Relaxed structures: Immm Na2PtO2(001) on P-43m Cu3VS4(110)

3 cells of Na2PtO2(001) on 1 of Cu3VS4(110), with [110] along [001]; the film is strained by −1.7% and −3.9% in the plane and +2.2% along its normal. The learned potential PET-MAD placed the film on the substrate, for up to three pairs of terminations. DFT then relaxed up to 6 Å on each side of the interface, with the rest of the substrate held and the rest of the film rigid, and the same atoms of each slab alone.

The interface (18 Cu, 24 Na, 24 O, 12 Pt, 24 S and 6 V atoms), relaxed in r2SCAN+rVV10:
108
Lattice="5.3421 0 0 0 7.5549 0 0 0 56" pbc="T T F"
S 3.956 0.12 7.301
Cu 2.902 1.986 7.663
Cu 0 0.023 9.112
S 1.426 5.793 9.073
V 2.669 7.538 9.107
S 1.362 1.861 9.195
S 3.94 7.523 10.913
Cu 2.695 1.869 11.039
Cu 2.628 5.657 11.001
S 3.943 3.78 11.117
S 1.397 1.975 12.916
Cu 0 3.777 12.916
V 2.671 3.777 12.916
S 1.397 5.58 12.916
S 3.945 3.777 14.718
Cu 2.671 1.889 14.805
Cu 2.671 5.666 14.805
S 3.945 0 14.891
Cu 0 0 16.694
V 2.671 0 16.694
S 1.397 1.802 16.694
S 1.397 5.753 16.694
S 3.945 0 18.495
Cu 2.671 1.889 18.582
Cu 2.671 5.666 18.582
S 3.945 3.777 18.669
S 1.397 1.975 20.471
Cu 0 3.777 20.471
V 2.671 3.777 20.471
S 1.397 5.58 20.471
S 3.945 3.777 22.273
S 3.945 0 22.446
Cu 2.671 1.889 22.36
Cu 2.671 5.666 22.36
S 1.388 1.792 24.232
S 1.391 5.751 24.241
Cu 5.339 7.548 24.243
V 2.666 7.55 24.241
Cu 2.66 1.878 26.108
S 3.933 3.774 26.137
Cu 2.661 5.67 26.125
S 3.953 7.548 26.055
Cu 0.014 3.74 27.913
S 1.446 1.929 28.038
V 2.678 3.756 27.965
S 1.384 5.572 28.043
Na 4.34 0.944 29.148
S 3.964 3.75 29.714
Cu 2.488 5.342 29.959
Na 2.243 1.995 31.187
Na 5.199 6.041 31.151
O 4.241 0.848 31.412
O 0.653 3.538 31.537
O 2.131 6.167 31.566
Pt 5.138 2.163 32.755
Pt 3.306 7.244 32.814
Pt 1.552 4.701 32.88
O 4.309 0.865 34.098
O 0.726 3.351 34.141
O 2.497 5.972 34.19
Na 4.274 4.66 34.421
Na 2.522 2.132 34.493
Na 0.716 7.191 34.468
Na 5.173 2.136 35.875
Na 1.612 4.662 35.89
Na 3.4 7.181 35.901
O 1.614 0.884 36.235
O 3.397 3.402 36.23
O 5.176 5.917 36.233
Pt 2.504 2.143 37.568
Pt 4.284 4.662 37.568
Pt 0.723 7.18 37.568
O 1.611 0.885 38.911
O 3.391 3.403 38.911
O 5.172 5.922 38.911
Na 5.172 2.145 39.263
Na 1.611 4.663 39.263
Na 3.391 7.181 39.263
Na 2.502 2.144 40.654
Na 4.283 4.662 40.654
Na 0.722 7.181 40.654
O 4.282 0.884 41.005
O 0.72 3.402 41.005
O 2.501 5.92 41.005
Pt 5.175 2.143 42.347
Pt 1.613 4.662 42.347
Pt 3.394 7.18 42.347
O 4.282 0.885 43.691
O 0.72 3.403 43.691
O 2.501 5.922 43.691
Na 2.502 2.145 44.065
Na 4.283 4.664 44.065
Na 0.722 7.182 44.065
Na 5.17 2.142 45.43
Na 1.608 4.66 45.43
Na 3.389 7.178 45.43
O 1.611 0.889 45.831
O 3.392 3.408 45.831
O 5.173 5.926 45.831
Pt 2.508 2.145 47.177
Pt 4.288 4.663 47.177
Pt 0.727 7.182 47.177
O 1.62 0.884 48.503
O 3.4 3.402 48.503
O 5.181 5.921 48.503
Na 5.171 2.129 48.716
Na 1.61 4.647 48.716
Na 3.391 7.166 48.716

The strained slab of Immm Na2PtO2(001) alone (24 Na, 24 O and 12 Pt atoms), relaxed in r2SCAN+rVV10:
60
Lattice="5.3421 0 0 0 7.5549 0 0 0 30.72" pbc="T T F"
Na 2.48 2.075 6.627
Na 4.26 4.593 6.627
Na 0.699 7.112 6.624
O 4.292 0.86 6.818
O 0.73 3.379 6.817
O 2.511 5.897 6.817
Pt 5.179 2.12 8.149
Pt 1.617 4.638 8.149
Pt 3.398 7.157 8.149
O 4.285 0.863 9.498
O 0.724 3.382 9.499
O 2.505 5.9 9.498
Na 2.513 2.134 9.894
Na 4.295 4.653 9.894
Na 0.733 7.171 9.894
Na 5.175 2.122 11.255
Na 1.615 4.642 11.254
Na 3.395 7.16 11.254
O 1.622 0.874 11.631
O 3.403 3.393 11.631
O 5.183 5.911 11.631
Pt 2.511 2.135 12.967
Pt 4.292 4.653 12.967
Pt 0.73 7.171 12.967
O 1.618 0.876 14.311
O 3.398 3.395 14.311
O 5.179 5.913 14.311
Na 5.179 2.136 14.663
Na 1.618 4.654 14.663
Na 3.399 7.173 14.663
Na 2.51 2.135 16.054
Na 4.29 4.654 16.054
Na 0.729 7.172 16.054
O 4.289 0.875 16.405
O 0.728 3.393 16.405
O 2.508 5.912 16.405
Pt 5.182 2.135 17.747
Pt 1.621 4.653 17.747
Pt 3.401 7.171 17.747
O 4.289 0.876 19.091
O 0.727 3.395 19.091
O 2.508 5.913 19.091
Na 2.51 2.136 19.465
Na 4.29 4.655 19.465
Na 0.729 7.173 19.465
Na 5.177 2.133 20.83
Na 1.615 4.651 20.83
Na 3.396 7.169 20.83
O 1.619 0.88 21.23
O 3.399 3.399 21.23
O 5.18 5.917 21.23
Pt 2.515 2.136 22.577
Pt 4.296 4.654 22.577
Pt 0.734 7.173 22.577
O 1.627 0.875 23.903
O 3.408 3.393 23.903
O 5.188 5.912 23.903
Na 5.179 2.12 24.116
Na 1.617 4.639 24.116
Na 3.398 7.157 24.116
